Relaxed crystal structures

Li4O(O2) (P-6m2), relaxed in r2SCAN:
{"group": "P-6m2", "cell": {"a": 3.139, "c": 6.54}, "sites": [["Li", "1e", "2/3", "1/3", 0], ["Li", "1d", "1/3", "2/3", 0.5], ["Li", "2g", 0, 0, 0.2837], ["O", "2h", "1/3", "2/3", 0.1182], ["O", "1f", "2/3", "1/3", 0.5]]}

Li8O(O2)3 (P-6m2), relaxed in r2SCAN:
{"group": "P-6m2", "cell": {"a": 3.127, "c": 14.144}, "sites": [["O", "1c", "1/3", "2/3", 0], ["Li", "1e", "2/3", "1/3", 0], ["Li", "2g", 0, 0, 0.1004], ["O", "2i", "2/3", "1/3", 0.1775], ["Li", "2h", "1/3", "2/3", 0.2315], ["O", "2i", "2/3", "1/3", 0.2863], ["Li", "2g", 0, 0, 0.3658], ["O", "2h", "1/3", "2/3", 0.4458], ["Li", "1f", "2/3", "1/3", 0.5]]}

Li3(O2)2 (P-6m2), relaxed in r2SCAN:
{"group": "P-6m2", "cell": {"a": 3.076, "c": 7.322}, "sites": [["Li", "1a", 0, 0, 0], ["Li", "2h", "1/3", "2/3", 0.2618], ["O", "2g", 0, 0, 0.4094], ["O", "2i", "2/3", "1/3", 0.1047]]}

Li2O2 (P-6), relaxed in r2SCAN:
{"group": "P-6", "cell": {"a": 8.169, "c": 3.946}, "sites": [["Li", "1c", "1/3", "2/3", 0], ["Li", "3j", 0.1779, 0.2223, 0], ["Li", "3j", 0.478, 0.0938, 0], ["Li", "1f", "2/3", "1/3", 0.5], ["Li", "3k", 0.7988, 0.7496, 0.5], ["Li", "3k", 0.5303, 0.9038, 0.5], ["O", "2g", 0, 0, 0.3086], ["O", "6l", 0.2841, 0.8572, 0.1934], ["O", "6l", 0.7167, 0.1433, 0.1935]]}
